Relaxed crystal structures

CdNi4O8 (R-3m), relaxed in r2SCAN+U:
{"group": "R-3m", "cell": {"a": 5.66, "c": 16.422}, "sites": [["Cd", "3a", 0, 0, 0], ["Ni", "3b", 0, 0, 0.5], ["Ni", "9d", 0.5, 0, 0.5], ["O", "6c", 0, 0, 0.2244], ["O", "18h", 0.1552, 0.8448, 0.1061]]}

LiNiRuO4 (C2), relaxed in r2SCAN+U:
{"group": "C2", "cell": {"a": 8.216, "b": 8.715, "c": 5.61, "beta": 133.66}, "sites": [["Li", "2a", 0, 0, 0], ["Li", "2b", 0, 0.2742, 0.5], ["Ni", "4c", 0.2447, 0.874, 0.7456], ["Ru", "4c", -0.0002, 0.6283, 0.2265], ["O", "4c", -0.0006, 0.8482, 0.2567], ["O", "4c", -0.0031, 0.4063, 0.7692], ["O", "4c", 0.2154, 0.6317, 0.7166], ["O", "4c", 0.2466, 0.121, 0.7452]]}

Na2NiTcO4 (P2/m), relaxed in r2SCAN+U:
{"group": "P2/m", "cell": {"a": 5.336, "b": 3.026, "c": 5.6, "beta": 108.37}, "sites": [["Na", "1a", 0, 0, 0], ["Na", "1e", 0.5, 0.5, 0], ["Ni", "1f", 0, 0.5, 0.5], ["Tc", "1g", 0.5, 0, 0.5], ["O", "2m", 0.2459, 0, 0.7012], ["O", "2n", 0.2732, 0.5, 0.2899]]}

CdNiTcO4 (Imma), relaxed in r2SCAN+U:
{"group": "Imma", "cell": {"a": 6.116, "b": 6.243, "c": 8.907}, "sites": [["Tc", "4a", 0, 0, 0], ["Ni", "4d", 0.25, 0.25, 0.75], ["Cd", "4e", 0, 0.25, 0.3604], ["O", "8h", 0, 0.9671, 0.2239], ["O", "8i", 0.2151, 0.25, 0.9914]]}

Na3Ni2RuO6 (C2/m), relaxed in r2SCAN+U:
{"group": "C2/m", "cell": {"a": 5.261, "b": 9.11, "c": 5.539, "beta": 108.49}, "sites": [["Ru", "2a", 0, 0, 0], ["Ni", "4g", 0, 0.3336, 0], ["Na", "2d", 0, 0.5, 0.5], ["Na", "4h", 0, 0.1722, 0.5], ["O", "4i", 0.7518, 0, 0.2028], ["O", "8j", 0.2261, 0.1584, 0.2031]]}

NaNiRuO4 (Imma), relaxed in r2SCAN+U:
{"group": "Imma", "cell": {"a": 6.078, "b": 6.048, "c": 8.979}, "sites": [["Ru", "4a", 0, 0, 0], ["Ni", "4d", 0.25, 0.25, 0.75], ["Na", "4e", 0, 0.25, 0.361], ["O", "8h", 0, 0.9653, 0.2146], ["O", "8i", 0.2116, 0.25, 0.9938]]}

NaNiRuO4 (P-1), relaxed in r2SCAN+U:
{"group": "P-1", "cell": {"a": 5.122, "b": 6.012, "c": 5.802, "alpha": 103.74, "beta": 98.52, "gamma": 89.71}, "sites": [["Na", "2i", 0.3105, 0.7478, 0.4977], ["Ru", "2i", 0.2469, 0.1353, 0.0011], ["Ni", "2i", 0.2502, 0.6193, -0.0107], ["O", "2i", 0.438, 0.4073, 0.1902], ["O", "2i", 0.9467, 0.6797, 0.1808], ["O", "2i", 0.948, 0.1548, 0.1863], ["O", "2i", 0.4566, 0.9274, 0.1869]]}

NaNiRuO4 (P-1), relaxed in r2SCAN:
{"group": "P-1", "cell": {"a": 5.102, "b": 5.986, "c": 5.78, "alpha": 103.45, "beta": 98.42, "gamma": 89.73}, "sites": [["Na", "2i", 0.3117, 0.7463, 0.4979], ["Ru", "2i", 0.2472, 0.135, 0.0006], ["Ni", "2i", 0.2497, 0.6201, -0.0094], ["O", "2i", 0.4421, 0.4101, 0.1867], ["O", "2i", 0.9502, 0.6742, 0.1783], ["O", "2i", 0.9451, 0.1563, 0.1858], ["O", "2i", 0.4539, 0.9254, 0.1871]]}

NaNiRuO4 (P2/c), relaxed in r2SCAN+U:
{"group": "P2/c", "cell": {"a": 5.807, "b": 5.941, "c": 5.193, "beta": 108.89}, "sites": [["Ru", "2e", 0, 0.1327, 0.25], ["Ni", "2e", 0, 0.6232, 0.25], ["Na", "2f", 0.5, 0.3466, 0.25], ["O", "4g", 0.194, 0.3643, 0.4745], ["O", "4g", 0.1836, 0.1184, 0.9894]]}

NaNiRuO4 (Pm), relaxed in r2SCAN+U:
{"group": "Pm", "cell": {"a": 5.271, "b": 5.68, "c": 5.839, "beta": 107}, "sites": [["Na", "1a", 0.666, 0, 0.5], ["Na", "1b", 0.3302, 0.5, 0.5081], ["Ru", "2c", 0.0115, 0.2293, 0.0037], ["Ni", "1a", 0.5039, 0, -0.007], ["Ni", "1b", 0.5192, 0.5, 0.0167], ["O", "2c", 0.3872, 0.2416, 0.1857], ["O", "2c", 0.6351, 0.248, 0.8233], ["O", "1a", 0.9067, 0, 0.213], ["O", "1a", 0.102, 0, 0.7857], ["O", "1b", 0.9322, 0.5, 0.1856], ["O", "1b", 0.1044, 0.5, 0.8293]]}
